Relaxed structures from a DFT study of interstitial H in amorphous In-Ga-Zn oxide (In:Ga:Zn = 2:1:1)

They can include metastable forms and reference structures, such as a clean host or a free molecule. Learned potentials proposed many of the starting structures, and made any amorphous part.

A periodic cell (Ga18HIn36O99Zn18, charge +1), relaxed in HSE06:
172
Lattice="12.999 0 0 0 12.999 0 0 0 12.999" pbc="T T T"
O 4.317 7.564 0.021
O 5.525 9.962 0.139
In 6.603 0.36 0.18
Zn 0.795 1.22 0.236
O 9.584 9.444 0.233
O 7.879 11.685 0.414
O 0.705 10.431 0.523
In 3.505 2.478 0.648
In 0.617 4.666 0.75
O 7.906 4.968 0.659
O 10.791 12.295 0.874
In 10.619 1.375 0.957
In 0.352 8.3 0.985
In 2.377 11.793 1.003
In 6.571 3.426 1.082
O 4.677 4.248 1.159
O 5.382 1.555 1.339
O 12.132 3.106 1.414
O 12.723 6.346 1.493
Ga 7.812 6.672 1.55
O 8.482 0.952 1.706
O 9.731 6.671 1.839
Zn 3.864 8.029 1.817
O 0.687 12.917 1.77
Zn 5.498 10.759 1.864
In 12.267 11.237 1.889
O 2.011 7.859 2.141
O 11.872 9.183 2.21
Ga 8.405 12.1 2.175
O 7.674 8.634 2.317
In 9.804 8.943 2.266
O 3.864 11.875 2.416
O 2.938 2.006 2.746
O 1.718 4.801 2.726
O 6.687 11.91 2.836
O 6.544 6.428 2.924
Zn 4.689 0.731 2.989
O 7.389 3.66 2.965
In 11.386 6.166 3.049
O 4.888 9.16 3.01
O 10.928 1.316 3.075
O 9.628 11.077 3.074
Ga 11.898 2.897 3.229
Zn 1.402 0.779 3.321
Ga 1.676 6.567 3.42
In 8.137 1.876 3.569
Ga 6.362 8.205 3.649
Ga 2.155 3.375 3.792
O 11.082 4.356 3.949
Zn 3.799 10.672 3.999
O 12.529 11.268 4.037
O 0.482 2.441 4.13
Ga 6.975 5.035 4.095
O 0.011 6.762 4.225
O 6.086 1.307 4.282
O 10.001 8.611 4.408
In 10.796 12.662 4.392
O 8.659 0.107 4.64
O 3.096 6.803 4.553
O 2.078 12.884 4.822
Zn 11.625 9.66 4.933
Zn 8.997 10.298 4.886
O 2.533 9.743 5.05
In 6.645 12.273 4.989
O 9.155 2.735 5.174
O 5.642 4.53 5.234
O 4.664 11.895 5.227
O 8.229 5.765 5.256
O 7.173 10.227 5.301
O 2.917 3.63 5.405
O 5.899 7.865 5.429
Zn 3.88 5.309 5.491
Zn 5.488 2.628 5.603
In 1.125 11.195 5.555
Zn 9.303 7.41 5.799
O 10.447 11.112 5.872
O 11.76 0.47 6.029
Zn 12.956 1.975 6.032
In 10.056 4.405 5.954
Ga 12.564 6.933 6.005
In 3.672 8.24 6.033
O 10.858 6.314 6.09
Ga 3.459 12.989 6.058
O 12.648 8.734 6.276
In 8.564 1.306 6.479
Zn 6.809 6.391 6.566
O 4.274 1.465 6.792
Ga 6.682 9.326 6.829
O 7.146 12.774 7.025
O 6.898 2.405 7.066
O 11.755 3.291 7.063
O 0.617 5.922 7.123
Zn 2.765 2.83 7.229
O 3.831 6.359 7.197
O 8.043 8.041 7.218
O 1.326 1.605 7.273
O 0.034 11.358 7.347
O 2.623 11.863 7.254
Ga 11.29 12.102 7.298
O 4.973 9.122 7.607
O 9.846 0.495 7.842
O 8.964 4.327 7.775
O 2.316 8.799 7.855
Zn 0.465 9.472 7.87
O 6.344 5.396 8.105
Ga 7.188 3.769 8.248
In 5.748 0.943 8.336
Zn 11.207 1.881 8.328
In 2.11 6.736 8.302
In 12.782 4.548 8.418
O 7.291 10.32 8.457
In 3.525 10.493 8.581
O 10.358 11.017 8.64
In 8.501 12.043 8.569
In 1.273 12.988 8.566
O 2.673 4.149 8.733
In 4.556 4.992 8.98
O 12.229 0.339 9.129
O 5.397 2.957 9.125
O 4.748 12.193 9.17
O 11.136 5.481 9.259
In 8.388 8.725 9.305
Zn 5.108 8.003 9.412
Ga 9.546 4.515 9.53
O 12.926 9.259 9.694
O 7.351 0.331 9.763
Ga 11.264 9.962 9.816
O 10.408 2.79 9.894
O 0.728 6.496 9.95
O 1.964 11.388 9.905
O 2.447 1.093 9.967
O 0.288 3.372 10.024
O 7.871 3.51 9.972
O 3.579 6.718 9.976
O 10.282 8.423 10.006
O 6.879 7.582 10.053
O 4.633 9.638 10.392
In 6.22 11.247 10.393
In 2.245 3.038 10.58
In 11.699 6.865 10.649
Ga 11.597 12.972 10.793
In 8.66 1.813 10.878
Zn 5.883 3.177 10.997
O 9.065 5.678 11.035
O 8.025 10.306 11.021
O 9.775 0.053 11.128
In 3.442 12.665 11.065
O 5.799 5.221 11.197
Ga 2.046 6.866 11.177
O 11.722 11.145 11.24
Ga 7.307 6.285 11.306
In 0.959 10.204 11.334
In 11.82 3.118 11.431
O 3.978 3.296 11.694
O 5.394 12.551 11.784
O 2.048 8.518 11.9
O 12.225 1.143 12.097
O 11.736 5.097 12.172
O 12.055 8.212 12.241
Ga 4.022 9.259 12.153
O 7.053 2.22 12.299
O 3.038 10.875 12.289
In 9.702 11.307 12.32
O 2.146 5.584 12.445
H 11.191 8.559 12.545
O 9.932 2.803 12.581
In 4.247 5.49 12.59
O 7.411 7.33 12.846
O 2.694 0.577 12.912
O 1.486 2.995 12.857
In 9.799 4.939 12.932
In 7.478 9.375 12.911

A periodic cell (Ga18HIn36O99Zn18, charge +1), relaxed in r2SCAN:
172
Lattice="12.999 0 0 0 12.999 0 0 0 12.999" pbc="T T T"
O 1.412 3.005 0.014
O 5.527 9.98 0.095
In 6.602 0.413 0.213
Zn 0.848 1.162 0.157
O 9.572 9.432 0.284
O 7.872 11.68 0.385
In 3.487 2.55 0.633
In 10.29 4.851 0.636
O 0.727 10.325 0.56
O 8.235 4.984 0.702
In 10.535 1.291 0.879
In 6.561 3.678 0.863
In 0.586 4.744 0.854
O 10.781 12.226 0.864
In 2.4 11.754 0.987
O 4.588 4.334 1.097
In 0.175 8.222 1.184
O 5.367 1.646 1.315
O 11.813 3.455 1.443
Ga 7.899 6.652 1.602
O 8.458 0.923 1.678
O 12.418 6.293 1.651
O 0.712 12.904 1.729
Zn 3.853 8.024 1.78
Zn 5.481 10.763 1.825
In 12.305 11.254 1.882
O 9.754 6.687 2.082
O 1.988 7.786 2.088
Ga 8.393 12.063 2.155
O 7.655 8.68 2.339
In 9.774 8.964 2.302
O 11.852 9.23 2.411
O 3.879 11.888 2.42
O 2.917 1.974 2.728
O 1.693 4.806 2.765
O 6.67 11.903 2.812
Zn 4.642 0.785 2.927
O 7.277 3.677 2.861
O 6.562 6.422 2.911
O 11.019 1.28 2.959
O 4.871 9.156 2.977
O 9.615 11.08 3.104
Ga 11.847 2.909 3.224
Zn 1.398 0.725 3.317
In 7.986 1.888 3.506
In 11.336 6.315 3.486
Ga 1.778 6.565 3.453
Ga 6.35 8.206 3.635
Ga 2.146 3.339 3.76
O 11.105 4.332 4.044
Zn 3.797 10.648 3.98
O 12.557 11.343 4.035
O 0.462 2.415 4.067
Ga 6.993 5.018 4.07
O 6.008 1.275 4.277
O 0.188 6.847 4.327
In 10.773 12.678 4.347
O 3.288 6.809 4.438
O 10.013 8.605 4.44
O 8.631 0.134 4.58
Zn 11.653 9.692 4.829
O 2.139 12.808 4.775
Zn 9.007 10.291 4.936
O 2.516 9.669 4.984
In 6.639 12.241 4.964
O 9.071 2.769 5.097
O 8.271 5.762 5.226
O 5.68 4.521 5.26
O 7.182 10.187 5.285
O 4.695 11.74 5.31
O 2.945 3.598 5.359
Zn 3.897 5.283 5.422
O 5.927 7.839 5.423
Zn 5.487 2.615 5.603
In 1.142 11.137 5.559
O 10.957 6.376 5.823
Zn 9.299 7.425 5.834
In 10.096 4.386 5.934
O 10.454 11.136 5.858
O 11.668 0.536 6.009
Zn 12.925 1.98 5.988
In 3.681 8.216 6.023
Ga 3.491 12.905 6.05
Ga 12.683 7.049 6.09
O 12.656 8.863 6.26
In 8.604 1.304 6.434
Zn 6.816 6.362 6.512
O 4.281 1.418 6.763
Ga 6.679 9.291 6.822
O 7.169 12.772 6.994
O 6.92 2.404 7.068
Zn 2.714 2.71 7.109
O 11.828 3.332 7.075
O 3.727 6.317 7.137
O 1.301 1.474 7.171
O 2.638 11.782 7.243
O 0.685 6.116 7.268
O 8.066 8.014 7.25
Ga 11.272 12.12 7.29
O 0.021 11.395 7.351
O 4.991 9.024 7.616
O 9.013 4.36 7.717
O 2.321 8.834 7.845
O 9.857 0.5 7.863
Zn 0.475 9.522 7.894
O 6.353 5.39 8.057
Ga 7.238 3.793 8.222
In 5.762 0.926 8.316
Zn 11.286 1.89 8.325
In 12.97 4.566 8.438
O 7.279 10.317 8.429
In 8.504 12.032 8.548
In 1.264 12.909 8.545
O 2.521 4.022 8.571
In 4.455 4.863 8.639
In 2.227 6.871 8.56
In 3.585 10.442 8.615
O 10.339 10.941 8.624
O 12.221 0.313 9.13
O 5.387 2.959 9.102
O 11.22 5.486 9.236
O 4.753 12.2 9.17
In 8.343 8.745 9.346
Ga 9.643 4.49 9.452
Zn 5.167 7.874 9.461
O 12.844 9.083 9.648
O 7.361 0.335 9.761
Ga 11.227 9.894 9.821
O 2.461 1.041 9.906
O 10.427 2.777 9.865
O 7.932 3.593 9.944
O 1.932 11.319 9.899
O 0.253 3.245 10.01
O 0.856 6.263 10.024
O 3.912 6.419 9.967
O 6.928 7.494 10.153
O 10.247 8.33 10.153
O 4.838 9.646 10.326
In 6.27 11.299 10.425
In 2.232 2.991 10.467
H 9.453 6.696 10.635
In 11.865 6.875 10.637
Ga 11.61 12.942 10.803
In 8.674 1.848 10.88
O 9.098 5.817 10.865
Zn 5.839 3.185 10.955
O 8.078 10.287 11.005
In 3.436 12.62 11.048
O 2.481 8.55 11.099
O 9.79 0.052 11.153
O 11.74 11.085 11.217
In 0.988 10.041 11.346
In 11.797 3.143 11.453
Ga 7.343 6.25 11.46
Ga 1.613 7.035 11.545
O 3.888 3.402 11.606
O 6.095 4.991 11.778
O 5.389 12.581 11.806
Ga 4.09 9.235 12.023
O 12.224 1.124 12.123
O 0.008 7.94 12.11
O 7.037 2.239 12.238
O 11.787 5.145 12.169
O 3.034 10.81 12.277
In 9.711 11.248 12.292
In 4.154 5.548 12.415
O 9.947 2.8 12.574
O 2.06 5.725 12.674
O 2.719 0.574 12.876
O 7.464 7.336 12.934
O 4.275 7.594 12.978
In 7.479 9.386 12.966

A periodic cell (Ga18HIn36O99Zn18, charge +1), relaxed in HSE06:
172
Lattice="12.999 0 0 0 12.999 0 0 0 12.999" pbc="T T T"
O 5.541 9.961 0.101
In 6.59 0.414 0.183
Zn 0.849 1.161 0.176
O 1.421 2.995 0.17
O 9.533 9.463 0.306
O 7.86 11.714 0.385
O 0.738 10.332 0.523
In 3.484 2.535 0.637
In 10.26 4.806 0.625
O 8.222 4.977 0.711
In 10.516 1.271 0.887
In 6.567 3.662 0.879
In 0.607 4.752 0.892
O 10.806 12.228 0.86
In 2.407 11.754 0.967
O 4.606 4.307 1.079
In 0.186 8.228 1.161
O 5.363 1.621 1.298
O 11.795 3.501 1.465
Ga 7.915 6.654 1.604
O 8.466 0.926 1.701
O 12.472 6.307 1.662
O 0.735 12.874 1.74
Zn 3.845 8.015 1.773
Zn 5.481 10.746 1.833
In 12.319 11.246 1.87
O 9.775 6.666 2.082
O 1.981 7.803 2.097
Ga 8.372 12.07 2.159
In 9.782 8.961 2.304
O 11.842 9.241 2.328
O 7.673 8.64 2.361
O 3.866 11.864 2.407
O 2.94 1.972 2.745
O 1.71 4.827 2.791
O 6.664 11.893 2.826
Zn 4.659 0.768 2.922
O 11.04 1.27 2.948
O 7.285 3.661 2.863
O 6.565 6.399 2.9
O 4.876 9.137 2.973
O 9.607 11.093 3.09
Ga 11.852 2.901 3.222
Zn 1.421 0.731 3.312
In 7.99 1.881 3.517
In 11.362 6.266 3.458
Ga 1.764 6.589 3.464
Ga 6.341 8.171 3.623
Ga 2.151 3.341 3.754
Zn 3.802 10.636 3.979
O 12.545 11.31 4.035
O 0.469 2.419 4.06
O 11.121 4.313 4.069
Ga 6.991 5.005 4.066
O 6.025 1.273 4.275
O 0.17 6.849 4.334
In 10.775 12.672 4.338
O 10.01 8.63 4.44
O 3.268 6.832 4.454
O 8.637 0.136 4.588
O 2.125 12.829 4.802
Zn 11.629 9.705 4.913
Zn 8.995 10.308 4.901
O 2.52 9.689 5.015
In 6.638 12.248 4.97
O 9.066 2.763 5.102
O 5.674 4.513 5.242
O 8.263 5.754 5.221
O 2.948 3.605 5.348
O 7.186 10.222 5.321
O 4.69 11.767 5.279
Zn 3.896 5.292 5.407
O 5.938 7.847 5.415
In 1.141 11.158 5.547
Zn 5.493 2.609 5.603
O 10.941 6.356 5.813
Zn 9.298 7.421 5.811
In 10.085 4.379 5.934
O 10.44 11.147 5.858
O 11.675 0.523 5.99
Zn 12.923 1.975 5.994
In 3.679 8.223 6.034
Ga 12.659 7.023 6.096
Ga 3.494 12.899 6.057
O 12.627 8.826 6.309
In 8.599 1.303 6.43
Zn 6.831 6.373 6.512
O 4.288 1.409 6.765
Ga 6.687 9.298 6.824
O 7.169 12.781 6.992
O 6.924 2.396 7.074
Zn 2.715 2.704 7.079
O 11.819 3.324 7.094
O 3.734 6.323 7.124
O 1.283 1.495 7.21
O 8.068 8.022 7.248
O 0.667 6.077 7.261
O 0.025 11.396 7.332
O 2.639 11.787 7.252
Ga 11.274 12.12 7.277
O 4.99 9.047 7.599
O 9.018 4.339 7.719
O 9.857 0.501 7.843
O 2.331 8.82 7.862
Zn 0.487 9.522 7.902
O 6.365 5.377 8.044
Ga 7.242 3.781 8.226
In 5.771 0.926 8.317
Zn 11.275 1.878 8.338
O 7.295 10.318 8.437
O 2.576 4.021 8.545
In 12.921 4.57 8.45
In 2.216 6.843 8.525
In 8.506 12.034 8.523
In 1.261 12.905 8.546
In 4.478 4.883 8.631
In 3.585 10.449 8.611
O 10.34 10.96 8.622
O 5.397 2.963 9.106
O 12.226 0.313 9.151
O 4.766 12.2 9.158
O 11.201 5.496 9.251
In 8.347 8.749 9.344
Ga 9.637 4.482 9.453
Zn 5.153 7.889 9.454
O 7.378 0.324 9.747
O 12.855 9.161 9.672
Ga 11.219 9.915 9.831
O 2.461 1.021 9.905
O 10.444 2.787 9.885
O 7.945 3.57 9.939
O 3.891 6.434 9.924
O 1.949 11.324 9.901
O 0.831 6.307 9.996
O 0.295 3.319 10.054
O 6.92 7.521 10.148
O 10.253 8.335 10.132
O 4.83 9.657 10.322
In 2.282 2.98 10.381
In 6.273 11.296 10.403
H 9.427 6.69 10.594
In 11.841 6.856 10.671
O 9.06 5.823 10.829
Ga 11.598 12.953 10.82
In 8.676 1.852 10.889
Zn 5.826 3.197 10.964
O 8.07 10.294 11.01
In 3.443 12.613 11.045
O 2.481 8.549 11.144
O 9.786 0.089 11.202
O 11.678 11.104 11.231
In 1.014 10.042 11.336
Ga 7.32 6.27 11.448
In 11.811 3.145 11.461
Ga 1.603 7.027 11.524
O 3.859 3.393 11.611
O 6.063 5.019 11.743
O 5.397 12.576 11.777
Ga 4.099 9.232 12.024
O 12.24 1.143 12.119
O 0 7.914 12.105
O 7.038 2.245 12.244
O 11.734 5.14 12.166
O 3.059 10.815 12.276
In 9.698 11.267 12.31
In 4.142 5.535 12.437
O 9.96 2.783 12.593
O 2.053 5.714 12.65
O 2.715 0.567 12.863
O 7.488 7.334 12.929
In 7.479 9.378 12.941
O 4.282 7.581 12.976

A periodic cell (Ga18HIn36O99Zn18, charge +1), relaxed in r2SCAN:
172
Lattice="12.999 0 0 0 12.999 0 0 0 12.999" pbc="T T T"
O 7.639 7.255 0.034
O 4.322 7.583 0.011
In 6.599 0.457 0.125
Zn 0.882 1.104 0.105
In 7.47 9.308 0.079
O 5.542 9.988 0.055
In 10.242 4.666 0.221
O 9.553 9.498 0.384
O 7.89 11.79 0.421
O 0.772 10.234 0.519
In 3.484 2.566 0.568
In 0.55 4.689 0.753
In 10.569 1.337 0.918
In 6.511 3.709 0.864
In 2.482 11.736 0.922
O 10.907 12.185 0.86
O 8.385 4.83 0.988
O 4.524 4.365 1.055
In 0.033 8.141 1.112
O 5.371 1.666 1.262
O 11.785 3.305 1.375
O 12.248 6.189 1.499
H 10.348 11.853 1.65
O 8.499 1.017 1.727
Ga 8.026 6.532 1.676
O 0.787 12.85 1.692
Zn 3.747 8.003 1.778
Zn 5.488 10.72 1.821
In 12.514 11.159 1.946
O 1.876 7.718 1.999
Ga 8.232 12.183 2.24
O 9.654 6.966 2.399
O 7.528 9.03 2.39
In 9.68 9.115 2.45
O 11.823 9.221 2.42
O 3.889 11.899 2.393
O 2.922 1.977 2.656
O 1.614 4.776 2.704
Zn 4.678 0.783 2.877
O 7.039 3.691 2.923
O 6.62 6.511 2.911
O 9.726 11.329 2.898
O 6.544 11.978 2.854
O 11.108 1.209 2.955
O 4.767 9.156 2.952
Ga 11.883 2.87 3.186
Zn 1.441 0.715 3.283
In 11.309 6.198 3.384
Ga 1.727 6.534 3.398
In 7.937 1.97 3.53
Ga 6.306 8.285 3.595
Ga 2.152 3.332 3.697
O 0.495 2.386 4.033
O 11.138 4.26 4.046
Zn 3.77 10.7 3.974
Ga 6.919 5.082 4.094
O 12.559 11.348 4.068
O 0.122 6.836 4.227
O 5.969 1.312 4.291
O 3.225 6.801 4.394
In 10.755 12.711 4.382
O 8.582 0.15 4.574
O 9.893 8.843 4.582
O 2.173 12.763 4.717
Zn 11.635 9.725 4.861
O 2.51 9.664 4.959
In 6.587 12.302 5.019
O 9.076 2.781 5.091
O 8.232 5.762 5.245
O 2.956 3.572 5.3
O 5.632 4.596 5.316
O 4.664 11.749 5.338
Zn 3.817 5.294 5.411
O 5.887 7.887 5.384
O 7.138 10.267 5.383
Zn 8.962 10.336 5.409
Zn 5.446 2.667 5.598
In 1.16 11.134 5.562
O 10.924 6.389 5.733
Zn 9.256 7.415 5.756
In 10.116 4.39 5.942
O 10.49 11.228 5.918
O 11.64 0.614 6.04
Zn 12.954 2.014 5.965
Ga 12.663 7.038 6.007
In 3.678 8.221 5.989
Ga 3.459 12.938 6.055
O 12.661 8.851 6.226
In 8.591 1.327 6.442
Zn 6.766 6.412 6.499
O 4.287 1.428 6.774
Ga 6.646 9.316 6.882
O 1.379 1.39 7.042
O 6.905 2.436 7.042
O 11.872 3.374 7.034
O 7.174 12.792 7.039
Zn 2.707 2.719 7.084
O 3.729 6.336 7.118
O 0.71 6.114 7.154
O 8.05 8.048 7.235
O 2.645 11.768 7.234
O 0.031 11.414 7.329
Ga 11.308 12.21 7.36
O 4.991 8.991 7.645
O 9.05 4.319 7.736
O 2.334 8.826 7.817
Zn 0.489 9.517 7.843
O 9.829 0.552 7.892
O 6.38 5.43 8.061
Ga 7.266 3.823 8.188
In 5.758 0.942 8.333
Zn 11.281 1.943 8.253
In 12.946 4.665 8.429
O 2.56 4.041 8.512
In 2.219 6.863 8.534
O 7.306 10.314 8.502
In 1.285 12.916 8.518
In 4.482 4.864 8.591
In 3.599 10.415 8.594
In 8.507 12.066 8.612
O 10.364 11.013 8.652
O 12.214 0.312 9.081
O 5.412 2.98 9.101
O 11.16 5.51 9.152
O 4.791 12.148 9.16
In 8.37 8.696 9.371
Ga 9.64 4.493 9.522
Zn 5.255 7.781 9.541
O 12.938 9.229 9.624
O 7.351 0.386 9.78
O 2.513 1.071 9.833
O 10.435 2.756 9.827
O 0.301 3.168 9.836
Ga 11.282 9.912 9.794
O 7.921 3.634 9.94
O 0.772 6.245 9.902
O 1.975 11.355 9.886
O 3.952 6.371 9.984
O 10.274 8.41 10.111
O 7.044 7.379 10.213
O 4.82 9.548 10.329
In 2.276 3.021 10.405
In 6.241 11.196 10.465
Ga 11.584 12.868 10.742
In 8.673 1.829 10.822
In 11.461 6.736 10.774
Zn 5.916 3.289 10.935
In 3.458 12.632 10.982
O 8.034 10.22 11.079
O 9.767 12.989 11.1
O 9.393 5.624 11.202
O 2.402 8.469 11.182
In 11.923 2.955 11.325
In 1.023 10.055 11.309
O 11.71 11.063 11.25
Ga 7.607 6.179 11.515
Ga 1.409 6.972 11.471
O 3.926 3.452 11.553
O 5.386 12.56 11.776
O 6.228 5.018 11.916
O 12.797 7.815 12.047
Ga 4.066 9.174 12.029
O 12.242 0.997 12.093
O 11.968 4.923 12.075
O 7.074 2.283 12.224
O 3.059 10.784 12.218
In 9.64 11.204 12.239
In 4.153 5.584 12.337
O 9.985 2.664 12.446
O 2.021 5.703 12.59
O 2.755 0.562 12.819
O 1.398 2.955 12.885

A periodic cell (Ga18HIn36O99Zn18, charge +1), relaxed in HSE06:
172
Lattice="12.999 0 0 0 12.999 0 0 0 12.999" pbc="T T T"
In 6.544 0.438 0.092
Zn 0.871 1.088 0.117
O 1.388 2.929 0.132
O 7.639 7.25 0.052
In 7.449 9.289 0.075
O 5.531 9.961 0.074
In 10.225 4.563 0.252
O 9.503 9.52 0.364
O 7.876 11.84 0.417
O 0.789 10.243 0.467
In 3.463 2.541 0.606
In 0.559 4.704 0.788
In 6.501 3.672 0.886
O 8.345 4.832 0.903
In 2.469 11.726 0.877
O 10.883 12.162 0.924
In 10.563 1.32 0.951
O 4.531 4.328 1.059
In 0.087 8.128 1.063
O 5.36 1.638 1.26
O 11.688 3.31 1.415
O 12.328 6.207 1.546
Ga 8.032 6.505 1.675
Zn 3.775 7.992 1.748
H 10.326 11.832 1.682
O 0.788 12.809 1.695
O 8.545 1.026 1.778
Zn 5.478 10.716 1.835
In 12.529 11.127 1.941
O 1.902 7.747 2.009
Ga 8.209 12.205 2.232
O 11.815 9.212 2.26
O 3.852 11.866 2.345
O 9.681 6.913 2.361
O 7.554 9.012 2.39
In 9.714 9.058 2.387
O 2.951 1.977 2.702
O 1.642 4.818 2.732
O 6.514 12.028 2.832
Zn 4.719 0.734 2.902
O 7.12 3.713 2.916
O 6.64 6.497 2.907
O 11.146 1.195 2.977
O 4.781 9.139 2.952
O 9.617 11.275 2.986
Zn 1.442 0.749 3.243
Ga 11.866 2.88 3.213
In 11.334 6.201 3.388
Ga 1.719 6.576 3.416
In 7.979 1.988 3.553
Ga 6.327 8.273 3.584
Ga 2.159 3.356 3.695
Zn 3.745 10.694 3.943
O 0.494 2.427 4.028
O 11.139 4.279 4.066
Ga 6.941 5.087 4.106
O 12.503 11.292 4.069
O 0.115 6.871 4.246
O 6.032 1.362 4.286
O 3.199 6.847 4.441
In 10.784 12.731 4.405
O 9.909 8.829 4.528
O 8.597 0.161 4.601
O 2.045 12.854 4.764
O 2.468 9.71 4.941
Zn 8.943 10.473 4.967
In 6.565 12.349 5.02
O 9.106 2.777 5.122
Zn 11.56 9.76 5.057
O 4.595 11.956 5.128
O 2.959 3.625 5.29
O 5.641 4.601 5.303
O 8.249 5.762 5.257
O 7.137 10.338 5.316
Zn 3.844 5.337 5.417
O 5.947 7.879 5.361
In 1.131 11.171 5.537
Zn 5.472 2.678 5.607
O 10.914 6.392 5.75
Zn 9.257 7.452 5.753
O 10.414 11.249 5.916
Ga 3.401 0.003 6.028
Zn 12.966 2.025 5.968
In 10.118 4.406 5.954
Ga 12.652 7.019 6.027
In 3.681 8.285 5.961
O 11.666 0.606 6.065
O 12.617 8.811 6.319
In 8.58 1.326 6.448
Zn 6.792 6.437 6.516
O 4.294 1.447 6.767
Ga 6.675 9.374 6.804
Zn 2.717 2.745 7.031
O 7.142 12.806 7.032
O 1.368 1.442 7.097
O 6.92 2.442 7.071
O 11.875 3.383 7.063
O 0.713 6.061 7.131
O 3.808 6.389 7.142
O 8.022 8.066 7.235
O 2.638 11.803 7.202
O 4.924 9.336 7.318
O 0.019 11.403 7.309
Ga 11.289 12.19 7.357
O 9.082 4.319 7.758
O 2.344 8.811 7.829
O 9.818 0.544 7.878
Zn 0.513 9.521 7.874
O 6.417 5.413 8.063
Zn 11.281 1.92 8.244
Ga 7.308 3.822 8.205
In 5.757 0.948 8.335
O 2.633 4.055 8.468
In 12.932 4.676 8.46
In 2.241 6.832 8.463
O 7.305 10.309 8.495
In 3.61 10.44 8.529
In 1.275 12.911 8.5
In 4.533 4.871 8.582
In 8.493 12.052 8.561
O 10.357 11.02 8.662
O 12.217 0.297 9.098
O 5.406 2.965 9.13
O 11.176 5.507 9.223
O 4.793 12.146 9.152
In 8.35 8.689 9.351
Ga 9.668 4.46 9.538
O 12.931 9.291 9.658
O 7.363 0.368 9.755
O 2.514 1.044 9.812
O 10.464 2.736 9.841
O 0.856 6.223 9.84
Ga 11.256 9.915 9.819
O 1.999 11.348 9.849
O 0.362 3.223 9.896
Zn 5.288 7.619 9.944
O 7.952 3.612 9.952
O 3.962 6.264 10.059
O 10.249 8.406 10.097
In 2.359 3.005 10.289
O 7.131 7.321 10.262
O 4.841 9.478 10.301
In 6.236 11.174 10.417
Ga 11.56 12.864 10.749
In 8.668 1.808 10.829
In 11.352 6.716 10.862
Zn 5.896 3.271 10.96
In 3.46 12.623 10.958
O 9.755 0.004 11.129
O 7.994 10.208 11.083
O 9.415 5.588 11.238
O 2.393 8.448 11.226
In 11.941 2.941 11.327
In 1.07 10.057 11.278
O 11.63 11.069 11.273
Ga 1.401 6.933 11.427
O 3.883 3.403 11.586
Ga 7.641 6.116 11.588
O 5.38 12.519 11.74
O 6.211 4.998 11.921
O 12.777 7.733 12.026
Ga 4.059 9.177 12.028
O 12.245 0.992 12.092
O 11.949 4.877 12.129
O 7.065 2.257 12.233
O 3.074 10.785 12.179
In 9.595 11.218 12.232
O 9.984 2.606 12.448
In 4.123 5.534 12.363
O 2.005 5.695 12.589
O 2.737 0.544 12.789
O 4.34 7.557 12.974
